Relaxed structures from a DFT study of the Σ21 (4-21)[11-2] symmetric tilt grain boundary in bcc W

They can include metastable forms and reference structures, such as a clean host or a free molecule. Learned potentials proposed many of the starting structures, and made any amorphous part.

One form of the boundary (W74), relaxed in r2SCAN:
74
Lattice="3.8812 5.9286 0 -3.8812 5.9286 0 0 0 26.2447" pbc="T T T"
W -0.507 10.466 0.014
W -1.811 5.385 0.361
W 0.778 6.226 0.704
W -0.521 1.141 1.042
W -1.806 7.917 1.391
W 0.772 8.772 1.743
W -0.535 3.689 2.05
W 2.088 4.531 2.419
W -3.107 5.377 2.835
W -0.522 6.253 3.138
W 2.064 7.065 3.435
W 0.799 1.964 3.745
W -0.531 8.779 4.233
W -1.814 3.732 4.463
W 0.826 4.502 4.676
W 3.307 5.278 5.398
W -1.912 6.318 5.808
W -0.527 2.002 5.947
W 0.697 7.127 5.897
W 0.48 4.73 7.142
W -2.14 3.923 7.225
W -0.788 8.984 7.382
W 0.595 2.224 8.138
W 1.82 7.294 8.336
W -0.805 6.483 8.607
W -3.395 5.599 8.887
W 1.828 4.777 9.361
W -0.821 3.935 9.728
W 0.497 9.01 9.983
W -2.06 8.154 10.391
W -0.788 1.385 10.724
W 0.503 6.475 11.064
W -2.089 5.621 11.391
W 3.103 4.778 11.743
W 0.511 3.937 12.105
W 1.8 9.017 12.442
W -0.777 8.168 12.791
W 0.507 1.391 13.136
W 1.811 6.472 13.483
W -0.778 5.631 13.826
W 0.521 10.716 14.165
W 1.806 3.94 14.513
W -0.772 3.086 14.866
W 0.535 8.169 15.172
W -2.088 7.326 15.541
W 3.107 6.48 15.958
W 0.522 5.605 16.261
W -2.064 4.792 16.558
W -0.799 9.893 16.868
W 0.531 3.079 17.356
W 1.814 8.125 17.586
W -0.826 7.355 17.799
W -3.307 6.579 18.521
W 1.912 5.54 18.93
W -0.697 4.73 19.02
W 0.527 9.856 19.069
W -0.48 7.128 20.264
W 2.14 7.934 20.348
W 0.788 2.873 20.504
W -0.595 9.634 21.26
W -1.82 4.563 21.459
W 0.805 5.375 21.729
W 3.395 6.258 22.009
W -1.828 7.08 22.483
W 0.821 7.922 22.85
W -0.497 2.847 23.105
W 2.06 3.703 23.514
W 0.788 10.473 23.847
W -0.503 5.383 24.186
W 2.089 6.236 24.513
W -3.103 7.079 24.866
W -0.511 7.92 25.227
W -1.8 2.84 25.565
W 0.777 3.689 25.914

One form of the boundary (W146), relaxed in r2SCAN:
146
Lattice="7.7624 0 0 0 11.8573 0 0 0 25.9068" pbc="T T T"
W 6.133 2.014 0.189
W 2.25 7.942 0.246
W 0.946 2.871 0.547
W 4.847 8.793 0.598
W 3.527 3.717 0.849
W 7.42 9.637 0.928
W 6.147 4.562 1.224
W 2.262 10.475 1.253
W 0.943 5.417 1.647
W 4.833 11.319 1.649
W 7.4 0.333 1.94
W 3.537 6.274 1.937
W 2.211 1.152 2.225
W 6.16 7.097 2.317
W 4.843 1.997 2.543
W 0.963 7.917 2.708
W 7.401 2.895 3.025
W 3.548 8.812 3.061
W 2.227 3.763 3.248
W 6.188 9.631 3.372
W 4.891 4.514 3.475
W 1.025 10.46 3.548
W 3.51 11.279 4.108
W 7.36 5.357 4.251
W 5.975 0.399 4.493
W 2.168 6.268 4.481
W 4.745 7.104 4.645
W 0.76 1.168 4.655
W 3.414 2.014 4.702
W 7.527 7.891 5.172
W 4.243 4.692 5.87
W 2.618 8.934 5.91
W 5.182 9.74 5.861
W 0.162 10.458 5.871
W 1.603 3.862 5.953
W 6.831 3.008 6.054
W 4.345 2.196 6.918
W 5.591 7.209 7.041
W 1.694 1.323 7.063
W 2.891 6.49 7.243
W 6.792 0.532 7.3
W 0.325 5.676 7.446
W 4.173 11.488 7.567
W 1.628 10.665 8.04
W 5.566 4.736 8.081
W 6.757 9.821 8.332
W 2.889 3.93 8.415
W 4.179 8.981 8.626
W 0.338 3.075 8.656
W 1.607 8.128 8.937
W 5.56 2.197 9.108
W 2.92 1.363 9.429
W 6.813 7.293 9.358
W 0.331 0.523 9.738
W 4.199 6.454 9.721
W 1.61 5.616 10.038
W 5.502 11.506 10.056
W 6.818 4.758 10.422
W 2.922 10.675 10.39
W 0.328 9.827 10.733
W 4.215 3.917 10.794
W 1.624 3.074 11.123
W 5.501 8.987 11.081
W 2.908 8.144 11.406
W 6.818 2.214 11.481
W 4.213 1.37 11.809
W 0.329 7.297 11.773
W 1.631 0.523 12.146
W 5.513 6.45 12.128
W 2.914 5.606 12.482
W 6.813 11.53 12.473
W 4.223 10.69 12.808
W 0.335 4.759 12.854
W 1.63 9.843 13.143
W 5.513 3.916 13.199
W 6.816 8.986 13.5
W 2.915 3.065 13.551
W 4.236 8.14 13.803
W 0.342 2.221 13.882
W 5.501 1.382 14.207
W 1.615 7.295 14.178
W 2.929 0.538 14.602
W 6.819 6.44 14.601
W 4.226 5.583 14.891
W 0.363 11.524 14.894
W 5.551 10.706 15.178
W 1.603 4.761 15.27
W 2.919 9.86 15.496
W 6.799 3.941 15.662
W 4.215 3.045 16.015
W 0.362 8.963 15.979
W 5.535 8.094 16.202
W 1.575 2.226 16.325
W 2.872 7.343 16.429
W 6.737 1.397 16.502
W 4.253 0.578 17.062
W 0.403 6.501 17.205
W 5.594 5.59 17.435
W 1.788 11.458 17.446
W 3.017 4.753 17.599
W 7.003 10.689 17.608
W 4.348 9.844 17.655
W 0.235 3.966 18.126
W 7.6 1.399 18.824
W 2.58 2.118 18.814
W 3.519 7.166 18.823
W 5.144 2.923 18.863
W 6.159 7.995 18.906
W 0.932 8.849 19.007
W 3.417 9.661 19.871
W 2.172 4.648 19.995
W 6.069 10.534 20.017
W 4.871 5.368 20.196
W 0.97 11.325 20.253
W 7.438 6.182 20.4
W 3.589 0.369 20.521
W 6.134 1.193 20.993
W 2.196 7.121 21.034
W 1.005 2.036 21.285
W 4.874 7.927 21.369
W 3.584 2.876 21.58
W 7.425 8.783 21.609
W 6.155 3.729 21.891
W 2.202 9.661 22.061
W 0.95 4.564 22.311
W 4.843 10.494 22.383
W 3.564 5.404 22.674
W 7.432 11.334 22.692
W 2.26 0.351 23.009
W 6.152 6.241 22.991
W 4.84 1.182 23.343
W 0.945 7.099 23.375
W 7.435 2.03 23.686
W 3.547 7.94 23.747
W 2.262 2.87 24.034
W 6.138 8.784 24.076
W 4.854 3.713 24.36
W 0.945 9.643 24.434
W 7.433 4.561 24.727
W 3.55 10.488 24.763
W 2.249 5.407 25.081
W 6.132 11.335 25.099
W 0.95 0.328 25.426
W 4.848 6.252 25.436
W 3.539 1.168 25.761
W 7.428 7.098 25.807

One form of the boundary (W146), relaxed in r2SCAN:
146
Lattice="11.6436 5.9286 0 -3.8812 5.9286 0 0 0 25.9122" pbc="T T T"
W 2.911 1.693 0.066
W 1.614 8.453 0.348
W 9.357 8.45 0.378
W 4.181 9.3 0.649
W 0.323 3.38 0.729
W 6.754 10.143 1.036
W 2.902 4.233 1.05
W -2.279 5.062 1.424
W 5.474 5.069 1.363
W 8.054 5.907 1.71
W 0.317 5.913 1.761
W 2.891 6.758 2.073
W 10.639 6.759 2.098
W 5.469 7.6 2.39
W 1.609 1.685 2.457
W 4.182 2.53 2.796
W 8.049 8.45 2.755
W -0.99 3.376 3.143
W 2.877 9.298 3.084
W 5.459 10.136 3.434
W 1.599 4.217 3.501
W 4.166 5.057 3.82
W 8.067 10.99 3.804
W 6.748 5.907 4.129
W -0.99 5.917 4.188
W 9.33 6.762 4.448
W 1.581 6.749 4.496
W 0.328 1.676 4.844
W 4.19 7.592 4.806
W 6.747 8.445 5.207
W 2.886 2.523 5.291
W 5.439 3.388 5.529
W 9.336 9.316 5.524
W 8.029 4.193 5.797
W 0.303 4.214 5.922
W 6.792 10.974 6.131
W 2.842 5.011 6.33
W 5.445 5.921 6.619
W -2.279 5.968 6.672
W 8.042 6.804 6.839
W 0.363 6.743 6.937
W -0.936 1.633 7.071
W 2.969 7.57 7.051
W 5.439 8.365 7.754
W 1.485 2.534 7.929
W 4.034 3.409 8.096
W 7.937 9.335 8.071
W -1.14 4.214 8.229
W 6.605 4.201 8.219
W 9.258 5.054 8.263
W -0.458 6.761 9.449
W 2.2 7.639 9.378
W 9.968 7.634 9.436
W 7.353 6.823 9.532
W 4.812 5.963 9.626
W -2.969 5.95 9.681
W 2.252 5.009 9.977
W 6.258 11.01 10.511
W -0.245 4.208 10.618
W 7.519 4.242 10.639
W 4.862 3.437 10.848
W 8.744 9.373 10.914
W 2.271 2.566 11.093
W 6.138 8.452 11.209
W -0.274 1.704 11.645
W 3.583 7.619 11.59
W 0.968 6.767 11.908
W 8.715 6.806 12.02
W 6.139 5.942 12.246
W -1.6 5.959 12.234
W 3.558 5.085 12.522
W 7.492 11.018 12.701
W 1.01 4.253 12.93
W 4.851 10.164 13.022
W -1.595 3.408 13.334
W 6.149 3.404 13.304
W 3.581 2.558 13.606
W 7.439 8.477 13.685
W 1.009 1.714 13.992
W 4.861 7.624 14.006
W 2.289 6.788 14.319
W 10.042 6.795 14.38
W 7.445 5.944 14.717
W -0.291 5.95 14.666
W 4.872 5.1 15.029
W -2.876 5.099 15.054
W 2.293 4.257 15.346
W 6.153 10.172 15.413
W -0.286 3.407 15.711
W 3.581 9.327 15.752
W 4.885 2.559 16.04
W 8.752 8.481 16.099
W 2.304 1.721 16.39
W 6.163 7.64 16.457
W -0.304 0.868 16.76
W 3.597 6.8 16.776
W 8.752 5.94 17.145
W 1.014 5.95 17.085
W -1.568 5.095 17.404
W 6.181 5.108 17.452
W 3.572 4.265 17.763
W 7.435 10.181 17.8
W 1.016 3.413 18.164
W 4.876 9.334 18.247
W -1.573 2.542 18.48
W 2.323 8.469 18.485
W -0.267 7.664 18.753
W 7.459 7.643 18.878
W 0.97 0.884 19.087
W 4.921 6.847 19.286
W 2.317 5.936 19.575
W 10.041 5.89 19.629
W -0.28 5.053 19.795
W 7.399 5.114 19.893
W 4.793 4.287 20.007
W 8.698 10.224 20.027
W 2.323 3.492 20.71
W 6.277 9.323 20.885
W -0.174 2.522 21.027
W 3.729 8.448 21.052
W -1.496 6.804 21.219
W 8.903 7.643 21.185
W 1.157 7.656 21.175
W 5.562 4.218 22.334
W -2.206 4.224 22.393
W 8.22 5.096 22.405
W 0.409 5.034 22.488
W 2.951 5.894 22.582
W 10.731 5.908 22.638
W 5.51 6.848 22.933
W 1.504 0.847 23.467
W 0.244 7.615 23.595
W 8.007 7.649 23.574
W 2.9 8.42 23.804
W -0.981 2.484 23.87
W 5.491 9.291 24.049
W 1.624 3.405 24.165
W 4.179 4.238 24.546
W 8.036 10.153 24.601
W 6.795 5.09 24.864
W -0.953 5.051 24.976
W 1.623 5.916 25.202
W 9.362 5.898 25.19
W 4.204 6.773 25.478
W 0.27 0.84 25.657
W 6.753 7.604 25.886

One form of the boundary (W74), relaxed in r2SCAN:
74
Lattice="3.8812 5.9286 0 -3.8812 5.9286 0 0 0 26.3108" pbc="T T T"
W 0.645 10.697 0.006
W -0.648 5.615 0.351
W 1.94 6.451 0.695
W 0.635 1.373 1.031
W -0.637 8.154 1.37
W -1.957 3.069 1.72
W 0.643 3.924 2.063
W -0.655 10.693 2.462
W -1.942 5.625 2.775
W 0.649 6.447 3.123
W -0.663 1.345 3.424
W -1.915 8.162 3.722
W 0.65 8.989 4.165
W -0.658 3.948 4.402
W 1.916 4.712 4.975
W -3.219 5.495 5.259
W -0.622 6.714 5.694
W 1.936 7.274 5.826
W 0.662 2.11 5.897
W -0.585 4.414 7.015
W 0.691 9.501 7.141
W -1.814 8.829 7.794
W -0.669 2 8.16
W 0.613 7.043 8.316
W -1.984 6.235 8.539
W 3.221 5.379 8.909
W 0.639 4.561 9.402
W -1.974 3.707 9.712
W -0.63 8.775 10.067
W 0.662 2.001 10.423
W 1.93 7.077 10.756
W -0.669 6.239 11.075
W -3.245 5.397 11.393
W 1.943 4.559 11.778
W -0.655 3.705 12.123
W 0.645 8.782 12.475
W -1.942 7.931 12.822
W -0.645 1.16 13.161
W 0.648 6.242 13.506
W -1.94 5.406 13.851
W -0.635 10.485 14.187
W 0.637 3.704 14.526
W 1.957 8.788 14.876
W -0.643 7.933 15.219
W 0.655 1.164 15.617
W 1.942 6.232 15.93
W -0.649 5.41 16.279
W 0.663 10.513 16.579
W 1.915 3.696 16.877
W -0.65 2.868 17.32
W 0.658 7.909 17.557
W -1.916 7.146 18.13
W 3.219 6.362 18.414
W 0.622 5.144 18.85
W -1.936 4.583 18.982
W -0.662 9.747 19.053
W 0.585 7.443 20.17
W -0.691 2.356 20.296
W 1.814 3.028 20.95
W 0.669 9.857 21.316
W -0.613 4.814 21.471
W 1.984 5.623 21.694
W -3.221 6.478 22.064
W -0.639 7.296 22.558
W 1.974 8.15 22.867
W 0.63 3.083 23.223
W -0.662 9.856 23.578
W -1.93 4.781 23.911
W 0.669 5.618 24.23
W 3.245 6.46 24.548
W -1.943 7.298 24.933
W 0.655 8.152 25.278
W -0.645 3.075 25.63
W 1.942 3.926 25.977

The cleaved cell (W74), relaxed in r2SCAN:
74
Lattice="3.8812 5.9286 0 -3.8812 5.9286 0 0 0 39.2447" pbc="T T F"
W 0.551 4.742 7.061
W -2.001 3.903 7.37
W -0.743 8.998 7.659
W 0.558 2.259 7.962
W 1.821 7.343 8.248
W -0.784 6.476 8.537
W -3.39 5.617 8.885
W 1.786 4.776 9.255
W -0.815 3.913 9.619
W 0.477 9.002 9.943
W -2.119 8.157 10.3
W -0.821 1.371 10.642
W 0.474 6.46 10.985
W -2.108 5.616 11.324
W 3.079 4.771 11.697
W 0.497 3.926 12.041
W 1.794 9.007 12.374
W -0.794 8.156 12.719
W 0.492 1.386 13.07
W 1.795 6.469 13.42
W -0.794 5.623 13.756
W 0.5 10.709 14.095
W 1.784 3.933 14.443
W -0.796 3.083 14.796
W 0.513 8.165 15.097
W -2.111 7.32 15.467
W 3.084 6.476 15.883
W 0.502 5.601 16.188
W -2.08 4.788 16.487
W -0.818 9.89 16.797
W 0.511 3.073 17.287
W 1.79 8.12 17.52
W -0.851 7.353 17.725
W -3.324 6.579 18.452
W -0.714 4.735 18.947
W 1.896 5.542 18.855
W 0.511 9.859 18.997
W -0.47 7.137 20.184
W 2.148 7.945 20.275
W 0.792 2.879 20.424
W -0.595 9.641 21.192
W -1.819 4.571 21.385
W 0.806 5.382 21.651
W 3.397 6.267 21.933
W -1.828 7.089 22.406
W 0.823 7.927 22.776
W -0.499 2.856 23.033
W 2.056 3.709 23.445
W 0.788 10.482 23.776
W -0.505 5.394 24.116
W 2.086 6.244 24.442
W -3.105 7.087 24.791
W -0.511 7.929 25.153
W -1.798 2.852 25.491
W 0.78 3.7 25.837
W -0.508 10.473 26.176
W -1.8 5.388 26.523
W 0.79 6.234 26.871
W -0.508 1.155 27.204
W -1.807 7.93 27.549
W 0.765 8.776 27.919
W -0.534 3.69 28.258
W 2.053 4.532 28.605
W -3.123 5.388 28.946
W -0.528 6.232 29.302
W 2.059 7.075 29.626
W 0.78 2.008 29.99
W -0.514 8.777 30.361
W -1.792 3.706 30.711
W 0.812 4.577 30.995
W 3.429 5.42 31.283
W -1.752 6.227 31.588
W 0.871 7.066 31.878
W -0.452 1.975 32.183
